Relaxed structures: amorphous SiO2/HfO2 with an oxide layer of 75% Yb and 25% La

Each slab has the added oxide between SiO2 below and HfO2 above. Learned potentials melted, quenched and relaxed it. DFT then relaxed only its middle, for up to 12 steps.

A slab (Hf24La2O108Si24Yb6), relaxed in r2SCAN:
164
Lattice="10.5 0 0 0 10.5 0 0 0 29" pbc="T T F"
O 5.676 0.878 5.099
O 5.989 3.707 5.232
O 4.788 8.552 5.315
O 7.83 5.786 5.507
O 5.156 6.067 5.862
Si 5.198 10.013 5.918
Si 5.959 2.256 5.982
Si 6.423 5.077 6.008
O -0.001 6.681 5.954
O 2.629 6.923 5.994
Si 4.192 7.309 6.221
O 2.158 2.069 6.376
O 1.403 4.589 6.371
Si 8.938 6.659 6.362
O 8.448 8.192 6.355
O 8.978 0.225 6.59
O 7.445 2.252 6.605
O 3.774 10.405 6.588
Si 1.363 6.176 6.694
O 10.113 2.678 6.897
O 6.44 9.789 6.94
O 4.737 2.256 7.082
Si 1.163 3.161 7.058
Si 8.029 9.513 7.148
Si 3.377 1.341 7.172
Si 8.837 1.728 7.202
O 6.666 4.734 7.602
O 4.245 7.67 7.819
O 8.926 6.031 7.872
O 1.363 6.406 8.322
O 6.693 7.176 8.443
O 1.645 3.34 8.613
Si 7.486 5.762 8.556
O 2.813 1.052 8.669
O 8.643 1.626 8.81
O 8.263 9.516 8.758
O 6.181 0.826 8.866
Si 5.213 7.354 9.059
Si 7.66 0.445 9.438
O 4.768 5.801 9.472
Si 2.451 2.386 9.61
Si 1.241 6.22 9.946
O 7.769 5.044 9.967
O 3.811 3.176 10.095
O 10.323 5.578 10.306
O 5.069 8.398 10.26
Si 3.968 4.803 10.436
Yb 5.205 10.469 10.396
O 2.419 5.255 10.531
O 9.569 3.13 10.774
O 1.539 1.971 10.88
Si 9.083 4.7 10.858
O 1.404 7.532 10.95
O 7.262 0.15 10.977
Si 0.078 2.21 11.616
O 4.742 4.951 11.845
O 9.993 0.712 11.922
O 8.714 5.031 12.371
O 4.62 0.188 12.482
Si 1.567 7.747 12.568
O 0.921 9.234 12.916
O 0.403 3.002 13.01
O 5.4 2.781 13.076
O 3.117 7.783 13.137
Si 10.069 10.103 13.096
Si 5 4.354 13.3
O 8.858 9.036 13.388
O 0.895 6.619 13.544
Si 4.925 1.339 13.586
Yb 4.855 8.853 13.639
O 3.591 4.454 14.126
O 6.098 5.122 14.168
Yb 2.024 3.05 14.276
La 9.715 4.98 14.264
O 10.049 0.552 14.439
O 3.498 1.519 14.375
O 6.589 8.027 14.445
O 5.972 0.629 14.587
Si 8.161 8.345 14.686
O 8.581 6.844 15.173
La 2.665 6.383 15.305
O 4.08 9.168 15.568
O 1.283 4.469 15.697
Hf 6.769 5.965 15.816
Si 0.043 0.758 15.959
O 1.202 1.937 15.982
O 8.069 4.303 15.971
O 8.372 9.3 15.998
Yb 2.95 0.409 16.139
Yb 7.316 0.706 16.136
O 4.834 6.627 16.154
O 1.013 9.962 16.308
O 9.318 1.439 16.815
Hf 4.764 8.288 17.339
O 6.555 2.184 17.541
O 2.699 7.402 17.509
O 6.782 7.416 17.499
O 3.25 2.018 17.583
Hf 1.405 3.541 17.645
O 3.027 4.732 17.746
O 6.46 4.886 17.739
O 6.432 9.987 17.699
O 10.07 7.405 17.777
Hf 8.146 3.604 17.89
O 10.061 4.39 17.9
O 3.178 9.808 17.965
Yb 4.787 3.468 18.109
Hf 8.344 8.654 18.141
Hf 1.227 8.736 18.229
O 9.985 9.849 18.214
O 1.058 1.998 18.941
O 4.742 7.29 19.138
Hf 6.453 0.818 19.329
O 8.331 2.053 19.312
Hf 10.066 6.021 19.283
Hf 2.988 6.121 19.275
Hf 6.493 6.194 19.327
Hf 3.19 0.794 19.354
Hf 9.957 0.916 19.389
O 4.836 2.046 19.628
O 8.273 7.248 19.579
O 1.284 7.274 19.639
O 1.328 4.749 19.681
O 8.201 4.762 19.656
O 4.777 4.855 19.797
O 8.105 9.992 19.777
O 1.389 10.07 19.812
O 4.824 10.088 19.845
O 3.029 0.69 21.42
O 6.528 0.693 21.421
O 10.021 0.695 21.421
O 3.03 5.939 21.419
O 6.527 5.943 21.419
O 10.021 5.943 21.42
O 3.033 3.414 21.611
O 6.534 3.416 21.617
O 10.033 3.418 21.617
O 3.034 8.664 21.613
O 6.534 8.667 21.617
O 10.032 8.668 21.617
Hf 1.283 4.53 21.904
Hf 4.783 4.531 21.904
Hf 8.282 4.534 21.907
Hf 1.284 9.78 21.904
Hf 4.784 9.781 21.905
Hf 8.282 9.784 21.908
Hf 3.033 1.944 23.004
Hf 6.533 1.946 23.007
Hf 10.032 1.947 23.006
Hf 3.034 7.194 23.002
Hf 6.534 7.194 23.006
Hf 10.032 7.197 23.005
O 1.28 0.651 23.374
O 4.784 0.651 23.376
O 8.278 0.654 23.381
O 1.286 3.092 23.43
O 4.781 3.093 23.431
O 8.284 3.096 23.432
O 1.28 5.901 23.372
O 4.783 5.9 23.375
O 8.278 5.903 23.379
O 1.286 8.342 23.43
O 4.783 8.342 23.431
O 8.284 8.345 23.433

A slab (Hf24La2O108Si24Yb6), relaxed in r2SCAN:
164
Lattice="10.5 0 0 0 10.5 0 0 0 29" pbc="T T F"
O 1.223 1.496 5.249
O 0.797 4.043 5.242
O 8.543 4.627 5.218
O 10.306 6.548 5.24
O 3.434 2.932 5.533
O 5.775 4.204 5.479
O 0.224 9.252 5.578
Si 10.056 5 5.722
Si 1.808 2.898 5.858
Si 1.114 0.074 6.03
Si 7.151 4.893 6.042
O 6.842 6.506 6.074
O 2.092 7.518 6.07
Si 0.482 7.724 6.122
O 2.669 10.062 6.084
Si 4.738 3.371 6.436
O 4.549 8.046 6.38
Si 3.081 8.616 6.718
Si 5.918 7.465 7.011
O 5.706 2.26 7.206
O 0.391 0.531 7.399
O 10.038 4.964 7.354
O 1.788 3.089 7.495
O 7.397 4.171 7.489
O 6.677 8.809 7.493
O 8.363 1.619 7.583
O 4.088 4.281 7.632
O 0.072 7.45 7.698
Si 7.131 2.637 7.973
Si 9.507 0.617 8.206
O 5.611 6.534 8.303
O 2.691 8.867 8.283
O 8.942 9.605 8.311
Si 2.647 4.184 8.368
O 1.87 5.605 8.357
Si 0.286 5.98 8.378
Si 7.537 9.067 8.838
O 9.833 1.307 9.612
O 6.908 2.633 9.572
Si 6.55 6.438 9.669
O 7.667 7.671 9.654
O 2.728 3.625 9.882
O 10.206 5.838 9.861
Si 2.714 9.035 9.892
O 6.782 10.059 9.859
O 7.593 5.221 9.964
O 4.19 9.621 10.311
O 1.635 10.194 10.355
O 2.295 7.68 10.595
Si 9.012 5.111 10.756
O 5.621 6.707 10.937
Si 9.508 1.918 11.046
O 9.45 3.555 11.033
Si 5.549 10.183 10.954
Si 6.722 2.283 11.154
O 5.455 1.285 11.271
Si 2.702 3.905 11.496
O 8.063 1.429 11.593
O 3.973 4.866 11.772
Si 0.922 10.286 11.812
Yb 0.948 6.781 11.908
O 0.123 1.228 11.998
O 1.368 4.646 11.994
O 6.717 3.59 12.093
O 9.143 6.058 12.055
O 10.472 8.997 12.083
Si 4.742 6.2 12.241
O 2.923 2.498 12.291
O 5.938 9.402 12.314
La 8.125 8.284 12.533
O 3.853 7.356 12.854
O 2.151 10.488 12.921
O 5.886 5.744 13.32
Si 2.626 1.492 13.519
Si 6.551 4.257 13.61
O 0.74 6.475 13.938
Yb 4.205 9.19 13.872
La 10.294 4.378 14.195
O 3.952 0.956 14.326
O 7.936 4.693 14.349
O 1.528 2.111 14.518
O 5.679 3.277 14.486
O 8.132 8.143 14.642
O 6.93 0.742 15.177
O 2.917 8.328 15.334
O 5.63 8.574 15.394
Hf 5.29 1.684 15.728
Yb 7.882 6.386 15.926
Yb 1.192 7.093 15.873
O 9.629 10.004 15.984
O 9.921 5.71 16.123
Hf 7.631 9.658 16.054
Yb 0.4 1.271 16.154
O 9.91 3.089 16.218
O 2.892 5.761 16.194
Hf 4.334 7.338 16.325
O 5.817 5.941 16.659
O 4.628 3.261 16.904
O 4.907 0.396 17.151
O 8.156 7.996 17.445
Hf 2.884 4.183 17.459
O 1.824 2.531 17.814
O 0.742 7.923 17.809
O 8.072 0.061 17.889
O 0.821 0.151 17.88
Hf 9.766 4.281 17.877
O 7.974 5.307 17.873
Hf 6.062 4.387 18.009
O 3.982 8.037 18.119
O 1.107 5.121 18.152
Hf 9.792 9.382 18.184
O 7.096 2.766 18.263
O 4.19 4.882 18.73
O 9.804 2.658 19.029
Yb 4.626 10.1 19.023
Hf 1.059 1.414 19.379
Hf 7.976 1.396 19.373
Hf 0.769 6.747 19.435
Hf 7.874 7.01 19.365
O 6.169 8.055 19.513
Hf 4.581 6.737 19.553
O 9.57 8.083 19.71
O 6.303 5.513 19.824
O 9.659 5.554 19.813
O 9.782 0.27 19.885
O 2.723 0.358 19.892
O 6.308 0.455 19.954
O 2.65 6.322 19.997
O 0.968 1.628 21.548
O 4.475 1.624 21.543
O 7.98 1.625 21.543
O 4.484 6.879 21.548
O 0.978 6.88 21.557
O 7.979 6.877 21.552
O 7.978 4.35 21.743
O 0.975 4.354 21.746
O 4.479 4.351 21.734
O 0.973 9.599 21.749
O 4.474 9.599 21.742
O 7.978 9.597 21.744
Hf 2.724 0.216 22.031
Hf 6.227 0.213 22.025
Hf 9.724 0.217 22.032
Hf 2.729 5.47 22.032
Hf 6.228 5.468 22.031
Hf 9.726 5.469 22.038
Hf 0.974 2.881 23.133
Hf 4.476 2.881 23.125
Hf 7.975 2.877 23.129
Hf 0.975 8.133 23.142
Hf 4.477 8.13 23.135
Hf 7.976 8.129 23.139
O 2.724 1.589 23.499
O 6.227 1.585 23.494
O 9.722 1.586 23.506
O 2.734 6.838 23.507
O 6.227 6.835 23.508
O 9.725 6.837 23.514
O 2.729 4.03 23.554
O 6.223 4.027 23.555
O 9.724 4.028 23.562
O 2.725 9.281 23.562
O 6.226 9.279 23.558
O 9.724 9.28 23.567

A slab (Hf24La2O108Si24Yb6), relaxed in r2SCAN:
164
Lattice="10.5 0 0 0 10.5 0 0 0 29" pbc="T T F"
O 4.267 8.167 5.144
O 5.078 5.465 5.197
O 4.216 2.88 5.272
O 3.462 0.288 5.387
O 9.48 2.924 5.584
O 6.843 3.628 5.636
O 1.594 2.156 5.666
Si 5.203 6.975 5.823
O 1.657 8.867 5.783
Si 3.172 1.799 5.943
Si 5.261 3.991 5.897
O 6.788 7.422 5.926
Si 3.259 9.254 5.894
O 10.28 0.239 6.019
O 8.656 5.58 6.107
Si 0.085 1.847 6.215
Si 8.335 3.964 6.211
O 9.494 8.159 6.155
Si 0.212 9.227 6.506
Si 8.275 7.118 6.587
O 4.516 6.729 7.263
O 4.916 3.97 7.51
O 3.715 9.208 7.465
O 3.427 1.845 7.554
O 0.013 2.103 7.817
O 8.313 3.641 7.792
O 0.502 9.185 8.125
O 8.092 7.309 8.207
Si 3.869 7.798 8.262
Si 4.4 2.756 8.483
Si 9.313 2.744 8.685
O 2.362 7.375 8.69
O 5.733 1.923 8.878
O 8.352 1.528 9.252
Si 1.09 8.236 9.293
O 10.4 7.186 9.64
Si 8.784 7.113 9.673
O 4.64 7.881 9.699
O 3.606 3.182 9.791
O 10.093 3.472 9.902
Si 6.939 1.883 9.963
O 5.841 5.606 10.083
O 8.452 5.656 10.303
O 7.158 3.388 10.477
O 3.247 5.696 10.464
Si 4.633 6.554 10.609
O 1.393 9.187 10.583
O 8.116 8.183 10.677
O 0.819 1.306 10.769
Si 7.131 4.925 10.796
Si 3.139 4.162 10.957
Si 0.349 2.809 11.19
O 6.618 1.001 11.267
O 1.717 3.702 11.514
Si 0.71 10.365 11.537
O 9.62 10.021 11.699
Si 8.588 8.838 12.097
O 4.228 4.049 12.215
O 4.835 6.66 12.229
O 6.832 4.988 12.421
O 9.951 2.868 12.493
Si 6.685 0.514 12.818
Si 5.272 5.209 12.842
O 7.272 9.497 12.808
O 1.323 0.03 13.009
O 9.222 7.769 13.105
O 5.11 0.466 13.345
O 7.517 1.42 13.868
Yb 9.058 3.274 14.315
O 5.018 4.954 14.379
La 3.473 2.893 14.535
O 4.165 8.597 14.609
Si 4.521 10.15 14.668
Yb 9.726 7.383 15.026
O 3.256 0.572 15.146
La 0.808 0.164 15.181
O 1.236 2.954 15.219
O 10.091 5.116 15.235
O 1.078 8.352 15.241
O 7.224 3.547 15.319
O 2.23 5.327 15.576
O 7.588 6.473 15.723
Yb 2.891 7.365 15.712
O 5.834 10.194 15.693
Si 0.935 4.424 15.901
Yb 7 1.522 16.042
O 9.28 2.083 16.048
Hf 6.231 5.039 16.028
O 8.927 9.205 16.121
O 4.884 2.741 16.302
Yb 6.866 8.353 16.317
O 4.757 6.419 16.463
O 0.533 4.256 17.517
O 0.267 0.656 17.844
O 0.205 7.829 17.931
O 3.002 7.912 17.95
O 8.14 0.869 17.979
Hf 9.554 2.452 18.048
O 8.379 4.178 18.049
O 5.777 4.563 17.967
O 5.563 0.824 18.082
O 3.055 0.879 18.128
O 8.107 7.842 18.105
O 5.565 8.165 18.069
O 3.234 4.377 18.189
Hf 9.522 9.489 18.215
Hf 4.359 2.58 18.296
Yb 9.511 6.034 18.274
Hf 4.379 6.136 18.424
Hf 4.339 9.724 18.553
Hf 1.598 0.821 19.533
O 0.537 2.612 19.505
Hf 1.743 4.293 19.542
Hf 1.595 7.799 19.51
Hf 6.933 0.904 19.63
Hf 7.05 4.358 19.593
O 5.795 2.69 19.718
O 0.593 5.965 19.659
Hf 6.875 7.925 19.678
O 0.513 9.553 19.739
O 5.801 6.181 19.825
O 8.326 2.541 20.005
O 3.032 2.588 20.035
O 8.301 6.069 20.041
O 3.046 6.196 20.023
O 3.012 9.582 20.037
O 8.302 9.633 19.966
O 5.726 9.69 20.015
O 1.897 0.858 21.685
O 7.146 0.856 21.686
O 1.896 4.356 21.687
O 7.144 4.358 21.687
O 1.896 7.858 21.684
O 7.147 7.853 21.684
O 4.424 0.858 21.886
O 9.676 0.854 21.885
O 4.424 4.36 21.885
O 9.674 4.352 21.886
O 4.425 7.858 21.883
O 9.675 7.855 21.883
Hf 3.314 2.608 22.17
Hf 8.563 2.603 22.171
Hf 3.313 6.109 22.17
Hf 8.564 6.104 22.17
Hf 3.314 9.607 22.17
Hf 8.565 9.606 22.17
Hf 0.652 0.853 23.273
Hf 5.899 0.856 23.272
Hf 0.65 4.352 23.273
Hf 5.899 4.357 23.273
Hf 0.649 7.853 23.271
Hf 5.901 7.856 23.272
O 1.947 2.605 23.643
O 7.194 2.605 23.642
O 1.948 6.107 23.644
O 7.198 6.109 23.644
O 1.947 9.605 23.643
O 7.196 9.608 23.642
O 4.754 2.61 23.698
O 10.006 2.603 23.698
O 4.756 6.11 23.697
O 10.007 6.104 23.695
O 4.756 9.606 23.697
O 10.006 9.604 23.697

A slab (Hf24La2O108Si24Yb6), relaxed in r2SCAN:
164
Lattice="10.5 0 0 0 10.5 0 0 0 29" pbc="T T F"
O 6.141 0.869 5.232
O 5.346 5.989 5.41
O 4.824 8.987 5.353
O 8.602 1.873 5.519
O 6.362 3.542 5.459
O 3.577 0.885 5.852
Si 7.016 2.098 5.859
Si 4.957 0.007 5.96
O 0.947 1.643 5.993
O 10.083 3.88 5.982
O 9.335 6.486 6.043
Si 5.143 7.518 6.02
O 1.465 5.712 6.086
Si 9.977 2.309 6.328
Si 5.979 4.816 6.388
Si 10.425 5.354 6.538
O 6.708 7.78 6.5
O 1.809 9.721 6.645
Si 2.174 0.802 6.673
Si 7.979 6.825 6.918
O 3.753 7.246 6.883
O 7.331 5.355 7.108
Si 2.366 6.455 7.237
O 6.782 2.084 7.472
O 5.356 10.391 7.558
O 5.014 4.557 7.669
O 1.222 7.476 7.782
O 9.706 1.882 7.874
Si 1.21 9.049 7.992
O 10.347 5.186 8.154
O 8.545 7.534 8.238
Si 6.513 0.741 8.329
O 2.41 1.189 8.269
O 10.334 9.829 8.268
O 7.905 10.429 8.347
O 2.702 5.34 8.364
Si 9.359 0.531 8.709
Si 4.13 4.897 8.985
O 2.09 9.361 9.327
O 4.557 6.358 9.565
Si 2.447 0.402 9.696
Si 10.345 5.111 9.737
O 6.11 1.011 9.842
Si 8.367 7.197 9.845
O 5.294 8.958 9.84
O 0.034 3.562 10.111
O 4.236 3.779 10.149
O 9.399 1.141 10.246
O 8.915 5.701 10.204
O 6.87 6.928 10.342
Si 5.368 7.452 10.37
O 0.833 6.151 10.506
O 3.762 0.372 10.572
O 1.389 1.187 10.61
Si 5.294 10.379 10.679
Si 0.105 2.11 10.783
O 8.94 8.361 10.822
O 2.258 3.577 11.714
Si 3.912 3.475 11.776
O 4.981 7.397 11.942
Si 0.903 6.55 12.081
O 5.913 10.18 12.116
O 2.378 7.173 12.204
O 10.492 2.49 12.42
O 4.373 2.112 12.483
Si 9.071 8.593 12.466
O 4.474 4.66 12.726
O 10.494 7.74 12.78
O 9.182 10.171 12.823
Si 1.188 3.642 12.932
O 0.584 5.175 12.904
Si 3.716 7.633 12.939
O 7.968 7.869 13.403
Hf 8.729 1.524 13.524
La 6.46 5.825 13.468
O 3.737 9.116 13.579
Yb 5.004 0.528 13.732
O 8.174 3.616 13.76
O 4.012 6.662 14.19
O 6.887 1.421 14.277
O 1.889 3.31 14.304
Yb 3.43 4.628 14.884
O 5.76 4.211 15.23
O 9.233 1.704 15.343
O 6.144 7.111 15.393
Hf 7.415 3.12 15.498
Yb 0.703 7.838 15.573
Yb 4.147 8.354 15.646
O 2.024 6.053 15.702
Yb 7.942 8.207 15.679
O 9.364 6.644 15.786
O 9.673 9.514 15.817
O 5.369 10.1 15.866
O 2.268 9.223 16.19
O 7.927 4.353 17.046
Hf 9.342 0.529 17.113
O 3.67 4.287 17.101
O 7.381 1.806 17.237
La 5.781 5.579 17.292
O 0.463 1.792 17.422
O 3.883 7.063 17.44
O 4.056 1.454 17.549
O 0.448 4.553 17.545
Yb 2.081 0.381 17.647
O 0.607 7.122 17.598
O 7.617 7.073 17.59
Hf 5.858 0.467 17.657
Hf 2.174 5.598 17.701
Hf 9.357 5.798 17.672
O 7.743 9.778 17.757
O 0.047 9.905 18.306
O 5.483 9.306 18.718
Hf 3.909 2.953 18.948
Hf 0.456 3.047 19
Hf 7.592 3.008 19.043
O 5.745 3.948 18.968
Hf 7.351 8.262 19.09
O 2.495 9.346 19.072
O 2.279 4.127 19.202
Hf 3.983 8.059 19.156
Hf 0.703 8.319 19.158
O 9.164 4.288 19.271
O 9.182 1.678 19.417
O 5.906 1.488 19.496
O 2.224 1.656 19.508
O 2.281 6.811 19.533
O 5.795 6.941 19.542
O 9.284 7.228 19.462
O 0.519 2.811 21.162
O 4.013 2.814 21.16
O 7.521 2.811 21.159
O 0.518 8.06 21.157
O 4.013 8.063 21.157
O 7.521 8.061 21.155
O 7.523 5.535 21.347
O 0.522 0.284 21.352
O 4.021 0.288 21.351
O 7.522 0.286 21.353
O 0.524 5.533 21.353
O 4.021 5.537 21.352
Hf 2.271 1.405 21.645
Hf 5.772 1.403 21.643
Hf 9.273 1.402 21.645
Hf 2.271 6.654 21.643
Hf 5.773 6.653 21.638
Hf 9.274 6.652 21.64
Hf 0.522 4.067 22.746
Hf 4.021 4.07 22.743
Hf 7.523 4.069 22.74
Hf 0.521 9.316 22.742
Hf 4.021 9.319 22.741
Hf 7.522 9.315 22.74
O 2.271 2.778 23.117
O 5.771 2.778 23.111
O 9.272 2.775 23.115
O 2.269 8.027 23.113
O 5.772 8.027 23.106
O 9.271 8.024 23.109
O 2.274 5.22 23.173
O 5.775 5.218 23.167
O 9.271 5.218 23.169
O 2.273 10.469 23.171
O 5.771 10.467 23.17
O 9.273 10.465 23.172

A slab (Hf24La2O108Si24Yb6), relaxed in r2SCAN:
164
Lattice="10.5 0 0 0 10.5 0 0 0 29" pbc="T T F"
O 1.266 4.502 5.102
O 0.423 7.21 5.21
O 9.204 5.132 5.279
O 2.024 1.841 5.427
O 6.231 4.824 5.467
O 7.524 7.031 5.535
O 1.295 9.807 5.495
O 9.134 9.117 5.65
O 6.347 9.361 5.617
Si 0.225 5.643 5.666
O 3.734 3.728 5.811
Si 2.143 3.384 5.931
Si 7.704 5.474 5.873
Si 0.193 8.676 5.935
O 3.873 10.435 6.019
Si 7.675 8.526 6.097
Si 2.305 0.413 6.161
Si 4.957 4.532 6.495
Si 5.14 9.681 6.692
O 4.251 5.845 7.133
O 0.579 5.734 7.26
O 7.866 5.01 7.422
O 4.654 8.32 7.431
O 1.551 3.405 7.473
O 0.396 8.59 7.527
O 2.048 0.667 7.744
O 5.615 3.677 7.712
O 7.579 8.41 7.722
O 5.914 10.472 7.893
O 7.849 2.363 8.161
Si 7.139 3.821 8.241
Si 4.088 7.032 8.221
Si 1.022 4.642 8.384
O 2.556 7.418 8.571
Si 7.001 9.549 8.717
Si 1.189 8.236 8.875
O 8.246 10.478 9.144
O 10.107 4.229 9.183
Si 2.132 0.527 9.354
O 5.054 6.692 9.521
Si 7.847 1.496 9.556
O 0.004 7.397 9.637
O 1.651 9.517 9.729
O 7.044 4.135 9.831
O 3.641 0.802 9.876
O 1.713 5.009 9.852
O 1.026 1.522 9.985
O 6.273 8.928 9.962
O 6.364 1.383 10.284
O 7.75 6.824 10.384
Si 6.196 7.404 10.461
Si 0.266 4.598 10.633
O 8.929 1.932 10.697
Si 9.334 7.149 10.723
Si 4.845 1.074 10.951
Si 10.495 1.828 11.197
O 9.979 5.783 11.472
O 0.343 3.37 11.655
O 9.346 8.425 11.684
O 4.619 2.409 11.796
La 6.455 3.634 11.931
O 4.949 10.264 11.9
O 5.677 7.651 11.98
O 0.231 0.781 12.374
Si 5.687 9.122 12.771
O 7.274 9.503 12.948
Si 8.636 8.647 13.144
O 5.279 5.184 13.189
O 1.705 7.136 13.778
O 8.424 7.173 13.751
Si 10.279 0.521 13.947
Yb 3.174 5.636 13.869
Yb 10.309 5.882 13.983
O 9.708 9.453 14.034
O 9.055 1.507 14.21
O 1.45 4.444 14.201
O 8.53 4.553 14.152
O 5.027 8.945 14.208
Yb 6.83 5.765 14.505
O 1.035 0.417 14.927
O 6.289 3.756 15.44
La 1.919 8.848 15.362
Yb 8.53 2.932 15.55
O 3.244 5.432 15.92
O 4.111 1.911 16.05
O 0.164 5.969 16.093
O 6.72 7.123 16.114
O 6.826 1.401 16.223
Si 5.592 2.52 16.205
Hf 1.466 4.386 16.2
Yb 5.703 9.05 16.233
O 0.048 2.88 16.284
O 3.86 8.36 16.565
O 1.386 8.094 17.62
O 2.052 2.93 17.73
Yb 3.553 6.658 17.832
O 5.259 0.171 17.947
O 8.962 0.276 17.95
O 1.822 0.358 17.867
Hf 0.121 1.688 17.908
O 8.622 2.712 17.858
O 5.524 2.779 17.866
O 8.786 5.339 17.884
O 5.386 5.459 17.976
Hf 7.116 6.548 18
Hf 3.539 1.531 18.063
O 1.691 5.44 18.068
Hf 10.459 6.707 18.218
O 8.708 7.887 18.243
Hf 7.157 1.394 18.352
O 6.054 8.167 18.436
Hf 1.771 9.344 19.336
O 3.468 8.23 19.427
O 0.126 2.957 19.453
Hf 1.944 4.078 19.515
Hf 5.347 4.14 19.484
Hf 8.803 4.057 19.455
Hf 5.072 9.429 19.543
Hf 9.05 9.449 19.478
O 3.667 2.886 19.599
O 7.066 2.856 19.805
O 0.153 8.173 19.758
O 0.128 0.22 19.895
O 3.498 0.262 19.881
O 3.59 5.388 19.92
O 7.109 5.474 19.909
O 10.474 5.457 19.915
O 7.116 10.46 19.879
O 1.829 4.296 21.565
O 5.333 4.287 21.569
O 8.829 4.291 21.566
O 1.825 9.542 21.565
O 5.331 9.538 21.57
O 8.821 9.541 21.569
O 1.83 1.566 21.767
O 5.33 1.563 21.774
O 8.828 1.566 21.769
O 1.828 6.818 21.751
O 5.327 6.812 21.759
O 8.825 6.816 21.755
Hf 0.076 5.701 22.043
Hf 3.575 5.699 22.049
Hf 7.077 5.697 22.049
Hf 7.079 0.449 22.062
Hf 0.077 0.452 22.055
Hf 3.578 0.452 22.061
Hf 1.826 8.282 23.145
Hf 5.328 8.279 23.149
Hf 8.826 8.28 23.148
Hf 1.83 3.038 23.151
Hf 5.331 3.034 23.156
Hf 8.831 3.037 23.153
O 0.079 4.327 23.517
O 3.577 4.325 23.521
O 7.082 4.324 23.524
O 0.073 9.571 23.52
O 3.572 9.57 23.523
O 7.075 9.568 23.529
O 0.081 1.886 23.582
O 3.579 1.886 23.588
O 7.081 1.884 23.59
O 0.077 7.13 23.571
O 3.574 7.13 23.575
O 7.076 7.128 23.576

A slab (Hf24La2O108Si24Yb6), relaxed in r2SCAN:
164
Lattice="10.5 0 0 0 10.5 0 0 0 29" pbc="T T F"
O 4.432 2.27 5.056
O 1.666 3.479 5.173
O 6.175 0.134 5.341
O 9.395 3.806 5.4
O 7.003 2.709 5.474
O 8.606 9.774 5.725
Si 5.783 1.675 5.783
Si 3.135 2.977 5.789
O 7.207 5.324 6.016
O 6.801 7.912 5.998
O 0.163 8.031 6.048
Si 0.353 3.848 6.124
Si 7.929 3.869 6.127
Si 7.053 9.508 6.167
O 0.58 0.2 6.281
O 3.737 4.37 6.354
O 2.503 6.864 6.501
Si 10.016 9.482 6.464
O 0.433 5.36 6.741
O 2.725 1.775 6.794
Si 6.63 6.561 6.903
Si 0.928 6.899 6.954
Si 3.577 5.791 7.1
O 5.041 6.431 7.191
Si 1.262 1.297 7.284
O 0.365 2.667 7.271
O 5.627 1.62 7.417
O 8.175 3.65 7.713
O 6.676 9.743 7.74
O 9.646 9.429 8.032
O 7.392 6.573 8.347
Si 6.426 0.661 8.475
O 2.892 5.455 8.531
O 0.65 7.372 8.509
O 1.536 0.612 8.713
O 7.923 1.244 8.738
Si 7.874 2.86 9.072
Si 10.171 8.486 9.239
O 6.343 3.258 9.636
O 5.624 0.424 9.801
Si 2.055 5.26 9.852
Si 7.524 7.044 9.918
O 1.096 4.082 10.043
O 8.941 7.842 10.011
Si 1.018 0.339 10.258
O 8.815 3.397 10.258
O 0.608 9.263 10.283
O 6.272 7.79 10.54
O 10.379 1.334 10.688
O 7.785 5.735 10.853
Si 5.7 3.447 11.119
O 2.58 6.017 11.164
O 4.653 4.667 11.288
O 2.164 0.558 11.437
Si 5.566 0.591 11.389
Si 8.358 4.388 11.492
O 4.918 2.117 11.62
O 4.453 9.953 11.725
Yb 0.492 2.938 11.852
O 6.978 3.679 12.142
O 6.833 0.615 12.319
Si 3.344 4.979 12.267
La 5.006 7.672 12.43
O 9.58 4.372 12.479
Si 3.045 10.224 12.536
O 2.46 3.7 12.585
O 2.527 8.776 12.956
O 3.78 5.852 13.528
O 3.474 0.586 13.843
Yb 6.63 2.062 13.888
O 0.779 2.066 13.951
O 5.513 9.07 14.131
O 8.656 2.13 14.391
Yb 2.938 2.52 14.48
O 5.004 3.421 14.48
O 6.287 6.675 14.582
O 8.152 8.894 14.829
La 1.091 8.486 14.895
Si 10.103 2.568 14.967
Si 6.69 8.237 14.964
O 10.467 4.144 15.224
Yb 4.817 5.247 15.409
O 1.28 6.395 15.46
O 6.442 0.875 15.606
Yb 4.594 10.269 15.854
Yb 8.432 0.205 16.113
O 2.601 4.189 16.054
Si 1.1 4.951 16.065
O 2.906 8.848 16.288
O 3.248 1.583 16.351
O 10.04 1.917 16.456
O 6.159 8.555 16.459
O 10.275 9.349 16.582
O 4.998 4.303 17.514
O 0.601 4.833 17.619
Hf 3.203 2.947 17.807
O 8.175 4.322 18.034
O 8.072 9.667 18.036
O 8.094 1.798 18.073
O 4.673 7.031 18.058
O 8.184 7.146 18.135
O 4.723 9.652 18.113
O 4.888 1.886 18.248
O 1.181 7.445 18.198
Hf 3.062 8.325 18.19
O 1.3 2.296 18.32
Hf 9.86 3.114 18.268
Hf 9.821 8.417 18.263
Hf 6.508 3.16 18.444
Hf 6.432 8.399 18.431
O 2.893 4.653 19.196
O 2.64 9.922 19.371
Hf 1.147 5.827 19.505
O 10.126 9.973 19.498
Hf 4.67 0.494 19.637
Hf 8.166 0.499 19.621
Hf 4.621 5.708 19.553
Hf 8.227 5.729 19.581
Hf 1.23 0.802 19.659
O 6.362 4.596 19.812
O 10.002 4.595 19.791
O 6.441 9.865 19.906
O 9.861 1.921 20.013
O 2.985 7.081 20.049
O 6.421 7.091 20.048
O 9.919 7.118 20.043
O 3.047 1.844 20.082
O 6.525 1.887 20.1
O 1.203 0.715 21.7
O 4.705 0.719 21.7
O 8.211 0.714 21.701
O 1.202 5.965 21.701
O 4.701 5.967 21.699
O 8.211 5.966 21.701
O 1.203 3.243 21.896
O 4.699 3.246 21.893
O 8.2 3.243 21.898
O 1.199 8.493 21.9
O 4.699 8.494 21.897
O 8.197 8.492 21.899
Hf 2.95 2.131 22.184
Hf 6.449 2.133 22.185
Hf 9.951 2.13 22.184
Hf 2.948 7.382 22.186
Hf 6.447 7.381 22.187
Hf 9.948 7.38 22.187
Hf 1.202 4.716 23.285
Hf 4.7 4.717 23.284
Hf 8.203 4.716 23.285
Hf 1.2 9.967 23.286
Hf 4.7 9.968 23.285
Hf 8.2 9.966 23.286
O 2.95 0.762 23.657
O 6.452 0.761 23.655
O 9.952 0.76 23.658
O 2.952 3.571 23.71
O 6.448 3.572 23.709
O 9.952 3.57 23.708
O 2.95 6.012 23.658
O 6.451 6.011 23.656
O 9.953 6.011 23.66
O 2.951 8.822 23.711
O 6.446 8.82 23.713
O 9.947 8.82 23.71
